Relaxed point defects in Ga2Ti2O7 (C2/c)

Each is one defect in a periodic cell, named by the atoms that it adds and removes. Nearby atoms may have rearranged, and its site needn't be the most stable one. Unless it was free, the lattice is the bulk crystal's, which may come from another functional.

One interstitial H atom (Ga16HO56Ti16, charge +1), loosely relaxed in r2SCAN:
89
Lattice="3.4795 0 -9.9004 6.6893 -8.2666 -0.1201 -6.6893 -8.2666 0.1201" pbc="T T T"
Ga 5.57 -8.95 -9.755
Ga 2.194 -13.082 -9.673
Ga -1.183 -8.956 -9.672
Ga 2.138 -4.814 -9.709
O 0.654 -9.18 -9.088
O 7.353 -9.118 -9.074
O 3.991 -13.231 -9.02
O 3.927 -4.97 -8.989
O 4.26 -8.003 -8.898
O 0.955 -12.187 -8.679
O -2.378 -8.02 -8.658
O 0.922 -3.912 -8.688
O 1.941 -14.798 -8.571
O 5.282 -10.646 -8.618
O 1.895 -6.567 -8.617
O -1.423 -10.674 -8.533
Ti 4.237 -6.483 -7.961
Ti 0.921 -10.596 -7.894
Ti 0.903 -2.344 -7.858
Ti -2.445 -6.459 -7.816
O 5.974 -6.291 -7.494
O 2.647 -10.369 -7.41
O 2.638 -2.189 -7.351
O -0.726 -6.23 -7.313
Ti 1.024 -14.699 -6.88
Ti 4.387 -10.555 -6.918
Ti 1.032 -6.418 -6.916
Ti -2.294 -10.594 -6.821
O 3.274 -14.707 -6.266
O 6.628 -10.593 -6.32
O 3.308 -6.462 -6.283
O -0.025 -10.594 -6.225
O 1.008 -7.981 -6.082
O 7.689 -7.978 -6.137
O 4.323 -12.089 -6.032
O 4.429 -3.847 -6.005
O 4.618 -9.032 -5.822
O 1.282 -4.926 -5.785
O 1.205 -13.233 -5.698
O -2.07 -9.063 -5.747
Ga 3.025 -12.968 -5.094
Ga -0.275 -8.812 -5.096
Ga 6.396 -8.797 -5.147
Ga 3.069 -4.702 -5.128
Ga 0.393 -11.746 -4.797
Ga -2.92 -7.625 -4.782
Ga 3.755 -7.596 -4.843
Ga 0.441 -3.484 -4.826
O 2.185 -11.507 -4.162
O -1.125 -7.328 -4.205
O 5.554 -7.306 -4.231
O 2.234 -3.206 -4.227
O 0.164 -9.935 -3.655
O 2.625 -8.45 -3.691
O 3.479 -5.842 -3.681
O -4.001 -8.454 -3.575
O -3.106 -5.823 -3.561
O -0.576 -4.33 -3.577
O 0.237 -1.682 -3.63
O -0.69 -12.386 -3.424
Ti 2.515 -10.087 -2.984
Ti -0.935 -5.943 -2.962
Ti 2.376 -1.795 -3.027
Ti -0.854 -14.162 -2.901
O 0.874 -14.527 -2.564
O 4.25 -10.444 -2.62
O -2.595 -10.523 -2.35
O 0.703 -6.568 -2.354
Ti -0.858 -10.516 -2.169
Ti 2.462 -6.169 -2.069
Ti -0.729 -1.942 -1.962
Ti -4.085 -6.059 -1.915
H -0.138 -8.094 -1.615
O 1.665 -10.111 -1.29
O -0.871 -8.673 -1.329
O 5.856 -8.658 -1.252
O 5.028 -5.962 -1.347
O 1.554 -1.859 -1.31
O 2.5 -12.792 -1.178
O -1.778 -5.986 -1.243
O 2.37 -4.624 -1.227
O 2.934 -7.52 -0.871
O -3.825 -7.521 -0.767
O -0.496 -3.373 -0.769
O -0.46 -11.614 -0.747
Ga 4.717 -7.702 -0.206
Ga 1.31 -3.594 -0.151
Ga 1.366 -11.813 -0.139
Ga -2.022 -7.73 -0.145

One interstitial H atom (Ga16HO56Ti16, charge -1), loosely relaxed in r2SCAN:
89
Lattice="3.4795 0 -9.9004 6.6893 -8.2666 -0.1201 -6.6893 -8.2666 0.1201" pbc="T T T"
Ga 5.517 -8.862 -9.817
Ga 2.229 -13.034 -9.703
Ga -1.183 -8.862 -9.701
Ga 2.147 -4.764 -9.702
O 7.31 -9.076 -9.167
O 3.939 -4.908 -9.052
O 4.025 -13.179 -9.004
O 0.599 -9.078 -9.045
O 4.342 -7.957 -8.768
O 1.039 -12.075 -8.707
O 5.279 -10.598 -8.657
O 0.943 -3.812 -8.706
O 1.919 -14.749 -8.631
O -2.272 -7.952 -8.557
O 1.904 -6.463 -8.583
O -1.42 -10.621 -8.54
H -0.505 -6.282 -8.45
Ti 7.564 -10.513 -7.998
Ti 0.901 -10.511 -7.896
Ti 4.258 -6.388 -7.937
Ti -2.257 -6.359 -7.742
O 6.011 -6.096 -7.595
O 2.627 -10.181 -7.471
O 2.612 -1.989 -7.427
Ti 4.335 -10.502 -6.982
Ti 0.659 -6.329 -6.99
Ti 1.038 -14.686 -6.937
Ti -2.334 -10.49 -6.865
O -1.047 -6.115 -6.365
O 3.169 -14.765 -6.283
O 6.641 -10.636 -6.325
O 7.52 -7.999 -6.278
O 4.164 -12.043 -6.153
O 0.013 -10.589 -6.206
O 0.892 -7.914 -6.183
O 3.505 -6.453 -6.22
O 4.294 -3.759 -6.114
O 1.333 -4.908 -5.906
O 1.215 -13.213 -5.774
O 4.619 -9.088 -5.803
O -2.017 -9.028 -5.754
Ga 6.407 -8.894 -5.159
Ga 3.094 -4.769 -5.17
Ga 3.02 -13.039 -5.149
Ga -0.227 -8.834 -5.061
Ga 0.392 -11.774 -4.796
Ga 3.776 -7.651 -4.827
Ga -2.892 -7.624 -4.774
Ga 0.456 -3.562 -4.837
O 2.188 -11.621 -4.101
O 5.562 -7.488 -4.122
O 2.226 -3.36 -4.126
O 2.52 -8.579 -3.883
O -1.146 -7.541 -3.944
O -0.79 -12.693 -3.755
O -4.1 -8.599 -3.786
O -0.734 -4.436 -3.777
O 3.508 -5.908 -3.698
O 0.172 -10.04 -3.645
O -3.136 -5.898 -3.603
O 0.207 -1.788 -3.643
Ti 2.483 -10.13 -3.015
Ti 5.858 -5.988 -3.044
Ti 2.487 -1.862 -3.023
Ti -0.861 -5.993 -2.94
O 4.235 -10.333 -2.578
O 0.913 -14.502 -2.506
O 0.872 -6.261 -2.465
O -2.476 -10.389 -2.403
Ti -0.74 -10.134 -1.957
Ti 2.602 -5.98 -2.029
Ti -0.72 -1.86 -1.966
Ti -4.041 -5.989 -1.919
O 4.964 -5.899 -1.371
O 1.603 -10.042 -1.323
O -1.762 -5.9 -1.26
O 1.573 -1.779 -1.325
O 2.557 -12.704 -1.187
O 5.919 -8.574 -1.223
O 2.519 -4.436 -1.17
O -0.805 -8.602 -1.08
O -3.772 -7.505 -0.865
O 2.911 -7.469 -0.941
O -0.415 -11.622 -0.846
O -0.481 -3.324 -0.831
Ga 1.369 -11.783 -0.157
Ga 4.692 -7.647 -0.242
Ga 1.316 -3.513 -0.16
Ga -2.001 -7.642 -0.078

One interstitial H atom (Ga16HO56Ti16, atomic moments summing to 0.9 μB), loosely relaxed in r2SCAN:
89
Lattice="3.4795 0 -9.9004 6.6893 -8.2666 -0.1201 -6.6893 -8.2666 0.1201" pbc="T T T"
Ga 5.557 -8.966 -9.759
Ga 2.2 -13.094 -9.667
Ga -1.182 -8.969 -9.682
Ga 2.125 -4.817 -9.718
O 0.654 -9.198 -9.089
O 7.348 -9.135 -9.091
O 4.001 -13.272 -9.007
O 3.918 -4.976 -9.004
O 4.266 -8.019 -8.873
O -2.382 -8.056 -8.651
O 0.922 -3.93 -8.668
O 1.942 -14.821 -8.566
O 0.956 -12.231 -8.645
O 5.278 -10.66 -8.619
O 1.9 -6.575 -8.621
O -1.411 -10.697 -8.525
Ti 4.229 -6.481 -7.966
Ti 0.912 -10.62 -7.9
Ti 0.907 -2.348 -7.859
Ti -2.448 -6.492 -7.808
O 5.965 -6.273 -7.505
O 2.642 -10.384 -7.407
O 2.644 -2.182 -7.362
O -0.727 -6.257 -7.316
Ti 1.015 -14.685 -6.886
Ti 4.382 -10.555 -6.919
Ti 1.035 -6.413 -6.919
Ti -2.285 -10.589 -6.82
O 3.272 -14.712 -6.261
O 6.628 -10.591 -6.331
O 3.308 -6.448 -6.287
O -0.026 -10.602 -6.24
O 7.666 -7.978 -6.175
O 1.024 -7.977 -6.089
O 4.329 -12.093 -6.039
O 4.422 -3.842 -6.009
O -2.057 -9.054 -5.753
O 4.612 -9.029 -5.829
O 1.271 -4.928 -5.784
O 1.205 -13.228 -5.691
Ga 6.394 -8.791 -5.152
Ga 3.03 -12.973 -5.098
Ga -0.262 -8.799 -5.098
Ga 3.06 -4.678 -5.113
Ga 0.411 -11.715 -4.781
Ga -2.917 -7.626 -4.766
Ga 3.764 -7.579 -4.846
Ga 0.447 -3.463 -4.815
O 5.566 -7.289 -4.257
O 2.215 -11.503 -4.174
O -1.115 -7.309 -4.22
O 2.223 -3.209 -4.23
O 0.215 -9.917 -3.698
O 2.65 -8.428 -3.68
O 3.488 -5.834 -3.684
O -4.04 -8.417 -3.603
O -3.096 -5.812 -3.56
O -0.588 -4.322 -3.583
O 0.2 -1.684 -3.644
O -0.67 -12.383 -3.421
Ti 2.504 -10.075 -2.993
Ti -0.936 -5.935 -2.965
Ti 2.427 -1.782 -3.001
Ti -0.863 -14.152 -2.904
O 4.235 -10.442 -2.605
O 0.87 -14.524 -2.544
O -2.602 -10.48 -2.359
O 0.719 -6.536 -2.369
Ti -0.805 -10.535 -2.16
Ti 2.477 -6.16 -2.066
Ti -0.732 -1.934 -1.97
Ti -4.091 -6.071 -1.918
H -0.123 -8.06 -1.589
O 1.662 -10.123 -1.294
O -0.85 -8.643 -1.313
O 5.841 -8.643 -1.271
O 4.998 -5.962 -1.339
O 1.513 -1.873 -1.291
O 2.507 -12.807 -1.162
O -1.784 -5.985 -1.248
O 2.372 -4.623 -1.212
O 2.913 -7.523 -0.861
O -3.828 -7.53 -0.758
O -0.521 -3.375 -0.77
O -0.461 -11.632 -0.685
Ga 4.703 -7.702 -0.214
Ga 1.29 -3.584 -0.162
Ga 1.357 -11.835 -0.135
Ga -2.021 -7.745 -0.15
